Relaxed structures from a DFT study of Si(nPr)(OMe)3 adsorbed on bare Mo(110)

They can include metastable forms and reference structures, such as a clean host or a free molecule. Learned potentials proposed many of the starting structures, and made any amorphous part.

A slab (C6H16Mo88O3Si), relaxed in r2SCAN+rVV10 with the first 44 atoms held:
114
Lattice="12.9631 0 0 -6.1003 11.8623 0 0 0 31" pbc="T T F"
Mo 6.482 0 5
Mo 9.15 0.539 5
Mo 11.819 1.078 5
Mo 1.525 1.618 5
Mo 4.194 2.157 5
Mo 6.863 2.696 5
Mo 9.532 3.235 5
Mo -0.762 3.774 5
Mo 1.906 4.314 5
Mo 4.575 4.853 5
Mo 7.244 5.392 5
Mo -3.05 5.931 5
Mo -0.381 6.47 5
Mo 2.288 7.01 5
Mo 4.957 7.549 5
Mo 7.625 8.088 5
Mo -2.669 8.627 5
Mo 0 9.166 5
Mo 2.669 9.706 5
Mo 5.338 10.245 5
Mo -4.957 10.784 5
Mo -2.288 11.323 5
Mo 0 0 7.223
Mo 2.669 0.539 7.223
Mo 5.338 1.078 7.223
Mo 8.007 1.618 7.223
Mo 10.676 2.157 7.223
Mo 0.381 2.696 7.223
Mo 3.05 3.235 7.223
Mo 5.719 3.774 7.223
Mo 8.388 4.314 7.223
Mo -1.906 4.853 7.223
Mo 0.763 5.392 7.223
Mo 3.431 5.931 7.223
Mo 6.1 6.47 7.223
Mo 8.769 7.01 7.223
Mo -1.525 7.549 7.223
Mo 1.144 8.088 7.223
Mo 3.813 8.627 7.223
Mo 6.482 9.166 7.223
Mo -3.813 9.706 7.223
Mo -1.144 10.245 7.223
Mo 1.525 10.784 7.223
Mo 4.194 11.323 7.223
Mo 6.87 2.694 9.445
Mo 2.283 7.018 9.447
Mo 5.345 10.254 9.445
Mo -4.956 10.784 9.449
Mo 9.153 0.546 9.464
Mo 11.821 1.079 9.451
Mo 1.532 1.62 9.452
Mo 4.199 2.165 9.462
Mo 9.533 3.239 9.462
Mo -0.758 3.773 9.463
Mo 1.912 4.33 9.463
Mo 4.576 4.853 9.496
Mo 7.237 5.383 9.47
Mo -3.049 5.931 9.459
Mo -0.378 6.465 9.464
Mo 4.952 7.539 9.469
Mo 7.621 8.079 9.454
Mo -2.669 8.62 9.462
Mo -0.004 9.165 9.465
Mo 2.673 9.71 9.464
Mo -2.294 11.319 9.457
Mo 0.381 11.861 9.467
Mo 3.794 8.669 11.547
Mo 12.955 0.002 11.595
Mo 2.666 0.506 11.575
Mo 5.356 1.051 11.56
Mo 8.029 1.605 11.589
Mo 10.666 2.152 11.6
Mo 0.353 2.692 11.575
Mo 8.399 4.317 11.588
Mo -1.912 4.864 11.601
Mo 0.764 5.405 11.608
Mo 8.755 7.007 11.603
Mo -1.524 7.544 11.601
Mo 1.135 8.08 11.587
Mo 6.499 9.197 11.575
Mo -3.81 9.696 11.597
Mo -1.144 10.23 11.601
Mo 1.52 10.79 11.595
Mo 4.208 11.35 11.6
Mo 3.02 3.203 11.653
Mo 5.761 3.731 11.674
Mo 3.43 5.906 11.704
Mo 6.114 6.534 11.661
O 4.803 6.425 13.432
H 4.707 8.501 13.702
O 2.972 3.011 13.829
O 5.423 3.887 13.882
Si 3.83 4.54 13.871
H 2.585 1.045 14.266
C 4.586 7.555 14.274
H 4.288 1.542 14.498
C 3.244 1.853 14.609
H 7.256 3.477 14.69
H 6.798 5.197 14.727
H 3.586 7.526 14.707
C 6.434 4.175 14.855
H 1.681 6.334 15.081
H 5.347 7.581 15.061
H 1.241 4.662 15.279
C 3.339 5.046 15.614
H 3.022 2.058 15.661
C 1.864 5.454 15.71
H 6.025 4.039 15.859
H 3.981 5.823 16.032
H 3.502 4.158 16.24
C 1.421 5.74 17.138
H 0.37 6.029 17.177
H 2.009 6.552 17.574
H 1.552 4.86 17.772

A slab (C6H16Mo88O3Si), relaxed in r2SCAN+rVV10 with the first 44 atoms held:
114
Lattice="12.9631 0 0 -6.1003 11.8623 0 0 0 31" pbc="T T F"
Mo 6.482 0 5
Mo 9.15 0.539 5
Mo 11.819 1.078 5
Mo 1.525 1.618 5
Mo 4.194 2.157 5
Mo 6.863 2.696 5
Mo 9.532 3.235 5
Mo -0.762 3.774 5
Mo 1.906 4.314 5
Mo 4.575 4.853 5
Mo 7.244 5.392 5
Mo -3.05 5.931 5
Mo -0.381 6.47 5
Mo 2.288 7.01 5
Mo 4.957 7.549 5
Mo 7.625 8.088 5
Mo -2.669 8.627 5
Mo 0 9.166 5
Mo 2.669 9.706 5
Mo 5.338 10.245 5
Mo -4.957 10.784 5
Mo -2.288 11.323 5
Mo 0 0 7.223
Mo 2.669 0.539 7.223
Mo 5.338 1.078 7.223
Mo 8.007 1.618 7.223
Mo 10.676 2.157 7.223
Mo 0.381 2.696 7.223
Mo 3.05 3.235 7.223
Mo 5.719 3.774 7.223
Mo 8.388 4.314 7.223
Mo -1.906 4.853 7.223
Mo 0.763 5.392 7.223
Mo 3.431 5.931 7.223
Mo 6.1 6.47 7.223
Mo 8.769 7.01 7.223
Mo -1.525 7.549 7.223
Mo 1.144 8.088 7.223
Mo 3.813 8.627 7.223
Mo 6.482 9.166 7.223
Mo -3.813 9.706 7.223
Mo -1.144 10.245 7.223
Mo 1.525 10.784 7.223
Mo 4.194 11.323 7.223
Mo 9.145 0.542 9.464
Mo 11.817 1.083 9.463
Mo 1.526 1.614 9.458
Mo 4.202 2.164 9.458
Mo 6.87 2.707 9.469
Mo 9.533 3.238 9.455
Mo -0.76 3.777 9.461
Mo 1.908 4.31 9.458
Mo 4.582 4.862 9.469
Mo 7.234 5.38 9.478
Mo 9.903 5.923 9.465
Mo -0.381 6.473 9.457
Mo 2.291 7.005 9.464
Mo 4.959 7.55 9.454
Mo 7.618 8.078 9.463
Mo -2.669 8.631 9.45
Mo 0 9.165 9.462
Mo 2.672 9.704 9.464
Mo 5.34 10.248 9.462
Mo -4.954 10.786 9.455
Mo -2.29 11.322 9.455
Mo 0.377 11.859 9.458
Mo 0.002 0.002 11.611
Mo 2.662 0.54 11.591
Mo 5.335 1.054 11.582
Mo 8.03 1.597 11.563
Mo 10.692 2.144 11.595
Mo 0.378 2.694 11.596
Mo 3.025 3.237 11.584
Mo -1.884 4.856 11.578
Mo 0.76 5.394 11.607
Mo 3.409 5.946 11.574
Mo 8.795 7.034 11.552
Mo -1.52 7.551 11.606
Mo 1.141 8.09 11.6
Mo 3.797 8.642 11.593
Mo 6.481 9.185 11.572
Mo -3.809 9.711 11.604
Mo -1.146 10.238 11.595
Mo 1.525 10.779 11.608
Mo 4.195 11.322 11.598
Mo 5.699 3.755 11.653
Mo 8.4 4.314 11.685
Mo 6.098 6.477 11.674
O 5.737 3.767 13.995
O 8.294 4.497 14.016
O 6.284 6.379 13.972
H 4.857 1.928 14.217
H 6.88 8.331 14.288
H 6.627 1.928 14.457
H 10.106 3.678 14.521
C 5.7 2.474 14.649
Si 6.786 4.918 14.556
H 10.05 5.459 14.558
C 6.192 7.607 14.735
H 5.168 7.971 14.66
C 9.507 4.543 14.803
H 5.538 2.604 15.721
H 6.468 7.431 15.775
H 9.268 4.509 15.866
C 6.725 4.93 16.411
H 4.636 4.368 16.582
H 4.899 6.085 16.626
H 7.132 3.979 16.777
H 7.398 5.697 16.812
C 5.309 5.134 16.977
C 5.287 5.098 18.499
H 5.654 4.139 18.872
H 4.277 5.245 18.885
H 5.924 5.881 18.917

A slab (C6H16Mo88O3Si), relaxed in r2SCAN+rVV10 with the first 44 atoms held:
114
Lattice="12.9631 0 0 -6.1003 11.8623 0 0 0 31" pbc="T T F"
Mo 6.482 0 5
Mo 9.15 0.539 5
Mo 11.819 1.078 5
Mo 1.525 1.618 5
Mo 4.194 2.157 5
Mo 6.863 2.696 5
Mo 9.532 3.235 5
Mo -0.762 3.774 5
Mo 1.906 4.314 5
Mo 4.575 4.853 5
Mo 7.244 5.392 5
Mo -3.05 5.931 5
Mo -0.381 6.47 5
Mo 2.288 7.01 5
Mo 4.957 7.549 5
Mo 7.625 8.088 5
Mo -2.669 8.627 5
Mo 0 9.166 5
Mo 2.669 9.706 5
Mo 5.338 10.245 5
Mo -4.957 10.784 5
Mo -2.288 11.323 5
Mo 0 0 7.223
Mo 2.669 0.539 7.223
Mo 5.338 1.078 7.223
Mo 8.007 1.618 7.223
Mo 10.676 2.157 7.223
Mo 0.381 2.696 7.223
Mo 3.05 3.235 7.223
Mo 5.719 3.774 7.223
Mo 8.388 4.314 7.223
Mo -1.906 4.853 7.223
Mo 0.763 5.392 7.223
Mo 3.431 5.931 7.223
Mo 6.1 6.47 7.223
Mo 8.769 7.01 7.223
Mo -1.525 7.549 7.223
Mo 1.144 8.088 7.223
Mo 3.813 8.627 7.223
Mo 6.482 9.166 7.223
Mo -3.813 9.706 7.223
Mo -1.144 10.245 7.223
Mo 1.525 10.784 7.223
Mo 4.194 11.323 7.223
Mo 11.817 1.081 9.45
Mo 7.246 5.386 9.446
Mo -0.006 9.154 9.445
Mo 2.658 9.726 9.447
Mo 9.159 0.543 9.463
Mo 1.525 1.619 9.452
Mo 4.191 2.154 9.458
Mo 6.864 2.692 9.461
Mo 9.532 3.239 9.459
Mo -0.761 3.776 9.461
Mo 1.915 4.314 9.459
Mo 4.581 4.855 9.462
Mo -3.05 5.935 9.457
Mo -0.377 6.464 9.452
Mo 2.305 7.016 9.482
Mo 4.966 7.552 9.48
Mo 7.617 8.082 9.465
Mo -2.67 8.631 9.451
Mo 5.317 10.231 9.498
Mo -4.971 10.777 9.455
Mo -2.292 11.323 9.457
Mo 0.371 11.861 9.463
Mo -0.002 0.02 11.586
Mo 2.675 0.543 11.593
Mo 5.328 1.093 11.595
Mo 8.011 1.636 11.578
Mo 10.669 2.142 11.608
Mo 0.375 2.692 11.595
Mo 3.048 3.241 11.603
Mo 5.709 3.746 11.575
Mo 8.413 4.296 11.574
Mo -1.9 4.846 11.598
Mo 0.752 5.381 11.607
Mo 3.393 5.935 11.617
Mo 6.129 6.423 11.637
Mo 8.804 6.995 11.567
Mo -1.523 7.545 11.603
Mo 1.1 8.047 11.598
Mo -3.792 9.714 11.593
Mo -1.155 10.232 11.589
Mo 1.459 10.773 11.551
Mo 3.735 8.618 11.726
Mo 6.564 9.21 11.68
Mo 4.243 11.357 11.659
O 3.694 10.21 13.319
H 1.785 11.051 13.733
O 5.997 6.424 13.829
Si 5.016 7.836 13.809
O 6.276 9.001 13.891
C 2.617 10.47 14.201
H 7.481 5.207 14.537
H 7.873 6.949 14.562
H 2.196 9.54 14.589
H 5.843 10.887 14.637
C 7.087 6.205 14.732
H 7.531 10.337 14.797
H 2.255 7.098 14.857
C 6.486 10.032 14.86
H 2.968 11.105 15.023
H 3.373 5.813 15.213
C 4.194 7.793 15.501
C 3.035 6.796 15.566
H 6.728 6.269 15.762
H 3.858 8.791 15.795
H 6.268 9.647 15.858
H 4.964 7.51 16.233
H 1.611 5.956 16.974
C 2.442 6.664 16.962
H 2.068 7.627 17.318
H 3.192 6.316 17.677

A slab (C6H16Mo88O3Si), relaxed in r2SCAN+rVV10 with the first 44 atoms held:
114
Lattice="12.9631 0 0 -6.1003 11.8623 0 0 0 31" pbc="T T F"
Mo 6.482 0 5
Mo 9.15 0.539 5
Mo 11.819 1.078 5
Mo 1.525 1.618 5
Mo 4.194 2.157 5
Mo 6.863 2.696 5
Mo 9.532 3.235 5
Mo -0.762 3.774 5
Mo 1.906 4.314 5
Mo 4.575 4.853 5
Mo 7.244 5.392 5
Mo -3.05 5.931 5
Mo -0.381 6.47 5
Mo 2.288 7.01 5
Mo 4.957 7.549 5
Mo 7.625 8.088 5
Mo -2.669 8.627 5
Mo 0 9.166 5
Mo 2.669 9.706 5
Mo 5.338 10.245 5
Mo -4.957 10.784 5
Mo -2.288 11.323 5
Mo 0 0 7.223
Mo 2.669 0.539 7.223
Mo 5.338 1.078 7.223
Mo 8.007 1.618 7.223
Mo 10.676 2.157 7.223
Mo 0.381 2.696 7.223
Mo 3.05 3.235 7.223
Mo 5.719 3.774 7.223
Mo 8.388 4.314 7.223
Mo -1.906 4.853 7.223
Mo 0.763 5.392 7.223
Mo 3.431 5.931 7.223
Mo 6.1 6.47 7.223
Mo 8.769 7.01 7.223
Mo -1.525 7.549 7.223
Mo 1.144 8.088 7.223
Mo 3.813 8.627 7.223
Mo 6.482 9.166 7.223
Mo -3.813 9.706 7.223
Mo -1.144 10.245 7.223
Mo 1.525 10.784 7.223
Mo 4.194 11.323 7.223
Mo 9.148 0.542 9.464
Mo 11.821 1.081 9.462
Mo 1.527 1.614 9.457
Mo 4.202 2.168 9.468
Mo 6.861 2.695 9.457
Mo 9.529 3.241 9.461
Mo -0.762 3.774 9.461
Mo 1.908 4.31 9.458
Mo 4.585 4.863 9.472
Mo 7.233 5.383 9.471
Mo -3.051 5.935 9.458
Mo -0.382 6.469 9.463
Mo 2.29 7.006 9.46
Mo 4.958 7.55 9.458
Mo 7.616 8.078 9.464
Mo -2.67 8.63 9.458
Mo -0.001 9.163 9.463
Mo 2.672 9.704 9.464
Mo 5.341 10.248 9.46
Mo -4.954 10.784 9.457
Mo -2.291 11.323 9.458
Mo 0.378 11.859 9.459
Mo 0.003 0.006 11.601
Mo 2.666 0.535 11.598
Mo 5.338 1.058 11.579
Mo 8.028 1.603 11.577
Mo 10.683 2.152 11.605
Mo 0.375 2.694 11.599
Mo 3.033 3.235 11.583
Mo 8.419 4.303 11.574
Mo -1.902 4.851 11.601
Mo 0.753 5.393 11.595
Mo 3.404 5.948 11.579
Mo 8.79 7.007 11.581
Mo -1.523 7.548 11.603
Mo 1.136 8.093 11.603
Mo 3.793 8.645 11.578
Mo 6.482 9.186 11.58
Mo -3.809 9.704 11.597
Mo -1.145 10.239 11.603
Mo 1.524 10.781 11.601
Mo 4.195 11.325 11.603
Mo 5.726 3.762 11.682
Mo 6.097 6.482 11.681
O 5.824 3.799 13.964
O 6.084 6.443 13.982
H 5.174 1.865 14.337
H 3.004 3.432 14.339
H 3.164 5.938 14.349
H 6.939 8.288 14.31
H 6.943 2.118 14.411
H 5.159 8.251 14.466
C 5.969 2.538 14.669
H 0.937 4.799 14.718
C 6.086 7.715 14.682
Si 5.428 5.165 14.834
C 3.622 5.338 15.153
C 2.87 4.006 15.272
C 1.384 4.203 15.521
H 0.856 3.248 15.554
H 8.034 4.289 15.57
H 5.897 2.704 15.745
H 6.192 7.545 15.756
H 3.306 3.392 16.067
H 3.491 5.929 16.068
H 8.092 5.971 16.126
C 7.642 4.993 16.311
O 6.215 5.08 16.256
H 1.21 4.728 16.463
H 7.918 4.653 17.308

A slab (C6H16Mo88O3Si), relaxed in r2SCAN+rVV10 with the first 44 atoms held:
114
Lattice="12.9631 0 0 -6.1003 11.8623 0 0 0 31" pbc="T T F"
Mo 6.482 0 5
Mo 9.15 0.539 5
Mo 11.819 1.078 5
Mo 1.525 1.618 5
Mo 4.194 2.157 5
Mo 6.863 2.696 5
Mo 9.532 3.235 5
Mo -0.762 3.774 5
Mo 1.906 4.314 5
Mo 4.575 4.853 5
Mo 7.244 5.392 5
Mo -3.05 5.931 5
Mo -0.381 6.47 5
Mo 2.288 7.01 5
Mo 4.957 7.549 5
Mo 7.625 8.088 5
Mo -2.669 8.627 5
Mo 0 9.166 5
Mo 2.669 9.706 5
Mo 5.338 10.245 5
Mo -4.957 10.784 5
Mo -2.288 11.323 5
Mo 0 0 7.223
Mo 2.669 0.539 7.223
Mo 5.338 1.078 7.223
Mo 8.007 1.618 7.223
Mo 10.676 2.157 7.223
Mo 0.381 2.696 7.223
Mo 3.05 3.235 7.223
Mo 5.719 3.774 7.223
Mo 8.388 4.314 7.223
Mo -1.906 4.853 7.223
Mo 0.763 5.392 7.223
Mo 3.431 5.931 7.223
Mo 6.1 6.47 7.223
Mo 8.769 7.01 7.223
Mo -1.525 7.549 7.223
Mo 1.144 8.088 7.223
Mo 3.813 8.627 7.223
Mo 6.482 9.166 7.223
Mo -3.813 9.706 7.223
Mo -1.144 10.245 7.223
Mo 1.525 10.784 7.223
Mo 4.194 11.323 7.223
Mo 9.154 0.538 9.464
Mo 11.821 1.081 9.461
Mo 1.527 1.619 9.46
Mo 4.192 2.154 9.457
Mo 6.86 2.695 9.462
Mo 9.527 3.237 9.463
Mo -0.762 3.774 9.462
Mo 1.906 4.311 9.452
Mo 4.582 4.864 9.47
Mo 7.243 5.393 9.454
Mo -3.051 5.934 9.462
Mo -0.383 6.467 9.455
Mo 2.295 7.018 9.469
Mo 4.959 7.551 9.468
Mo 7.616 8.079 9.468
Mo -2.671 8.63 9.458
Mo -0.003 9.163 9.461
Mo 2.672 9.705 9.453
Mo 5.33 10.235 9.467
Mo -4.955 10.788 9.452
Mo -2.286 11.325 9.463
Mo 0.386 11.859 9.462
Mo 0.003 0.01 11.601
Mo 2.672 0.539 11.59
Mo 5.335 1.079 11.613
Mo 8.012 1.615 11.591
Mo 10.679 2.157 11.61
Mo 0.384 2.704 11.591
Mo 3.048 3.229 11.61
Mo 5.722 3.757 11.567
Mo 8.397 4.303 11.598
Mo -1.908 4.855 11.591
Mo 0.755 5.39 11.609
Mo 3.406 5.901 11.558
Mo 8.779 7.006 11.571
Mo -1.529 7.548 11.61
Mo 1.117 8.085 11.564
Mo 6.496 9.181 11.57
Mo -3.806 9.705 11.599
Mo -1.145 10.25 11.589
Mo 1.515 10.796 11.594
Mo 4.186 11.322 11.577
Mo 6.097 6.476 11.707
Mo 3.824 8.629 11.698
O 3.769 8.27 13.943
O 5.873 6.531 13.973
H 6.939 9.391 14.146
H 7.674 5.619 14.446
H 1.754 8.112 14.383
H 2.424 9.77 14.425
H 6.23 4.579 14.562
H 4.885 10.804 14.568
H -5.805 11.844 14.593
C 2.606 8.727 14.686
C 6.632 5.573 14.765
Si 5.162 7.828 14.761
C 6.302 9.245 15.036
H 3.308 5.898 15.379
C 5.595 10.565 15.372
C 6.578 11.716 15.516
H 12.166 0.797 15.714
H 6.543 5.814 15.824
H 2.784 8.625 15.756
H 7.002 8.967 15.834
O 4.673 7.268 16.211
C 3.775 6.162 16.335
H 5.006 10.452 16.288
H -5.672 11.531 16.324
H 4.318 5.292 16.708
H 2.994 6.424 17.049

A slab (C6H16Mo88O3Si), relaxed in r2SCAN+rVV10 with the first 44 atoms held:
114
Lattice="12.9631 0 0 -6.1003 11.8623 0 0 0 31" pbc="T T F"
Mo 6.482 0 5
Mo 9.15 0.539 5
Mo 11.819 1.078 5
Mo 1.525 1.618 5
Mo 4.194 2.157 5
Mo 6.863 2.696 5
Mo 9.532 3.235 5
Mo -0.762 3.774 5
Mo 1.906 4.314 5
Mo 4.575 4.853 5
Mo 7.244 5.392 5
Mo -3.05 5.931 5
Mo -0.381 6.47 5
Mo 2.288 7.01 5
Mo 4.957 7.549 5
Mo 7.625 8.088 5
Mo -2.669 8.627 5
Mo 0 9.166 5
Mo 2.669 9.706 5
Mo 5.338 10.245 5
Mo -4.957 10.784 5
Mo -2.288 11.323 5
Mo 0 0 7.223
Mo 2.669 0.539 7.223
Mo 5.338 1.078 7.223
Mo 8.007 1.618 7.223
Mo 10.676 2.157 7.223
Mo 0.381 2.696 7.223
Mo 3.05 3.235 7.223
Mo 5.719 3.774 7.223
Mo 8.388 4.314 7.223
Mo -1.906 4.853 7.223
Mo 0.763 5.392 7.223
Mo 3.431 5.931 7.223
Mo 6.1 6.47 7.223
Mo 8.769 7.01 7.223
Mo -1.525 7.549 7.223
Mo 1.144 8.088 7.223
Mo 3.813 8.627 7.223
Mo 6.482 9.166 7.223
Mo -3.813 9.706 7.223
Mo -1.144 10.245 7.223
Mo 1.525 10.784 7.223
Mo 4.194 11.323 7.223
Mo 9.151 0.541 9.464
Mo 11.821 1.08 9.458
Mo 1.523 1.616 9.456
Mo 4.19 2.155 9.457
Mo 6.856 2.697 9.463
Mo 9.529 3.239 9.462
Mo -0.761 3.773 9.457
Mo 1.917 4.323 9.463
Mo 4.585 4.864 9.471
Mo 7.243 5.396 9.459
Mo -3.049 5.934 9.46
Mo -0.382 6.467 9.46
Mo 2.288 7.009 9.461
Mo 4.945 7.538 9.475
Mo 7.613 8.078 9.467
Mo -2.67 8.629 9.459
Mo 0.002 9.163 9.463
Mo 2.675 9.703 9.462
Mo 5.341 10.245 9.457
Mo -4.954 10.787 9.456
Mo -2.288 11.322 9.461
Mo 0.385 11.859 9.465
Mo 0.001 0.005 11.6
Mo 2.669 0.534 11.6
Mo 5.339 1.069 11.602
Mo 8.011 1.61 11.605
Mo 10.679 2.159 11.606
Mo 0.379 2.694 11.595
Mo 3.054 3.212 11.574
Mo 5.736 3.744 11.573
Mo 8.405 4.293 11.58
Mo -1.907 4.851 11.597
Mo 0.745 5.39 11.583
Mo 8.786 7.009 11.584
Mo -1.526 7.552 11.601
Mo 1.122 8.107 11.577
Mo 3.795 8.653 11.592
Mo 6.486 9.184 11.569
Mo -3.809 9.707 11.599
Mo -1.148 10.246 11.604
Mo 1.516 10.796 11.602
Mo 4.195 11.345 11.586
Mo 3.423 5.924 11.676
Mo 6.109 6.471 11.683
O 3.444 5.906 13.982
O 6.051 6.371 13.997
H 1.63 4.941 14.198
H 8.058 5.938 14.242
H 3.501 8.776 14.176
H 5.208 9.149 14.379
H 1.605 6.694 14.564
H 7.597 7.627 14.599
C 2.171 5.767 14.669
C 7.304 6.581 14.705
C 4.273 9.012 14.936
H 3.811 11.125 14.877
H 4.343 3.296 15.031
H 6.082 3.65 14.954
Si 4.722 6.253 14.993
C 5.194 3.691 15.595
C 3.892 10.318 15.611
H 2.34 5.528 15.723
H 7.19 6.311 15.758
C 4.416 7.827 15.9
O 4.937 5.032 16.035
H 2.929 10.23 16.12
H 4.644 10.607 16.349
H 5.36 3.078 16.478
H 3.511 7.72 16.509
H 5.23 8.012 16.61

A slab (C6H16Mo88O3Si), relaxed in r2SCAN+rVV10 with the first 44 atoms held:
114
Lattice="12.9631 0 0 -6.1003 11.8623 0 0 0 31" pbc="T T F"
Mo 6.482 0 5
Mo 9.15 0.539 5
Mo 11.819 1.078 5
Mo 1.525 1.618 5
Mo 4.194 2.157 5
Mo 6.863 2.696 5
Mo 9.532 3.235 5
Mo -0.762 3.774 5
Mo 1.906 4.314 5
Mo 4.575 4.853 5
Mo 7.244 5.392 5
Mo -3.05 5.931 5
Mo -0.381 6.47 5
Mo 2.288 7.01 5
Mo 4.957 7.549 5
Mo 7.625 8.088 5
Mo -2.669 8.627 5
Mo 0 9.166 5
Mo 2.669 9.706 5
Mo 5.338 10.245 5
Mo -4.957 10.784 5
Mo -2.288 11.323 5
Mo 0 0 7.223
Mo 2.669 0.539 7.223
Mo 5.338 1.078 7.223
Mo 8.007 1.618 7.223
Mo 10.676 2.157 7.223
Mo 0.381 2.696 7.223
Mo 3.05 3.235 7.223
Mo 5.719 3.774 7.223
Mo 8.388 4.314 7.223
Mo -1.906 4.853 7.223
Mo 0.763 5.392 7.223
Mo 3.431 5.931 7.223
Mo 6.1 6.47 7.223
Mo 8.769 7.01 7.223
Mo -1.525 7.549 7.223
Mo 1.144 8.088 7.223
Mo 3.813 8.627 7.223
Mo 6.482 9.166 7.223
Mo -3.813 9.706 7.223
Mo -1.144 10.245 7.223
Mo 1.525 10.784 7.223
Mo 4.194 11.323 7.223
Mo 6.87 2.69 9.45
Mo 2.663 9.717 9.45
Mo -4.948 10.793 9.428
Mo -2.287 11.31 9.445
Mo 6.479 0.001 9.464
Mo 9.156 0.545 9.466
Mo 11.825 1.083 9.455
Mo 1.532 1.622 9.454
Mo 4.19 2.161 9.467
Mo 9.53 3.24 9.457
Mo -0.767 3.771 9.454
Mo 1.908 4.311 9.459
Mo 4.587 4.848 9.479
Mo 7.237 5.38 9.464
Mo 9.9 5.933 9.461
Mo -0.388 6.464 9.46
Mo 2.289 7.018 9.459
Mo 4.949 7.556 9.487
Mo 7.61 8.078 9.48
Mo -2.67 8.624 9.453
Mo 0.009 9.157 9.465
Mo 5.337 10.245 9.47
Mo 0.002 0.002 11.598
Mo 2.674 0.499 11.584
Mo 5.356 1.011 11.558
Mo 8.017 1.619 11.58
Mo 10.681 2.178 11.605
Mo 0.402 2.695 11.599
Mo 5.725 3.777 11.628
Mo 8.356 4.334 11.601
Mo -1.919 4.84 11.594
Mo 0.701 5.367 11.584
Mo 3.319 5.928 11.6
Mo 8.781 7.001 11.587
Mo -1.529 7.551 11.603
Mo 1.161 8.117 11.57
Mo 6.549 9.241 11.591
Mo -3.813 9.7 11.596
Mo -1.138 10.222 11.594
Mo 1.553 10.777 11.602
Mo 4.196 11.35 11.586
Mo 3.052 3.159 11.656
Mo 3.827 8.641 11.666
Mo 6.027 6.439 11.789
O 5.526 8.222 13.088
O 4.528 3.517 13.539
H 2.336 5.817 13.472
Si 4.858 5.258 13.778
H 4.666 1.551 14.141
C 3.096 5.778 14.317
C 5.851 8.565 14.448
H 3.191 7.925 14.468
H 6.938 8.633 14.542
C 4.805 2.547 14.574
H 0.781 7.292 14.598
H 5.393 9.528 14.683
H 5.829 2.673 14.924
H 2.699 4.916 14.875
O 5.788 5.3 15.142
C 2.879 7.078 15.091
H 5.482 7.787 15.114
H 4.09 2.683 15.388
C 1.422 7.27 15.488
H 3.515 7.1 15.983
H 1.274 8.209 16.024
H 1.073 6.451 16.121
C 5.403 5.153 16.498
H 4.336 4.938 16.614
H 5.974 4.335 16.943
H 5.633 6.072 17.044

The free adsorbate (C6H16O3Si), relaxed in r2SCAN+rVV10:
26
C6H16O3Si
Si 0.414 -0.052 -0.761
C -1.196 0.177 3.139
C -1.038 0.384 1.638
C 0.226 -0.275 1.073
H -2.1 0.655 3.52
H -1.252 -0.887 3.38
H -0.343 0.592 3.68
H -1.918 -0.01 1.119
H -1.012 1.456 1.418
H 1.11 0.137 1.576
H 0.228 -1.346 1.309
C -0.635 2.27 -1.724
O 0.421 1.533 -1.131
H -1.457 2.414 -1.016
H -1.022 1.761 -2.609
H -0.246 3.247 -2.012
C 3.09 -0.323 -0.916
O 1.791 -0.751 -1.288
H 3.246 0.728 -1.174
H 3.26 -0.452 0.158
H 3.816 -0.929 -1.456
C -1.081 -2.124 -1.581
O -0.822 -0.73 -1.582
H -1.318 -2.483 -0.573
H -1.94 -2.31 -2.225
H -0.223 -2.684 -1.963
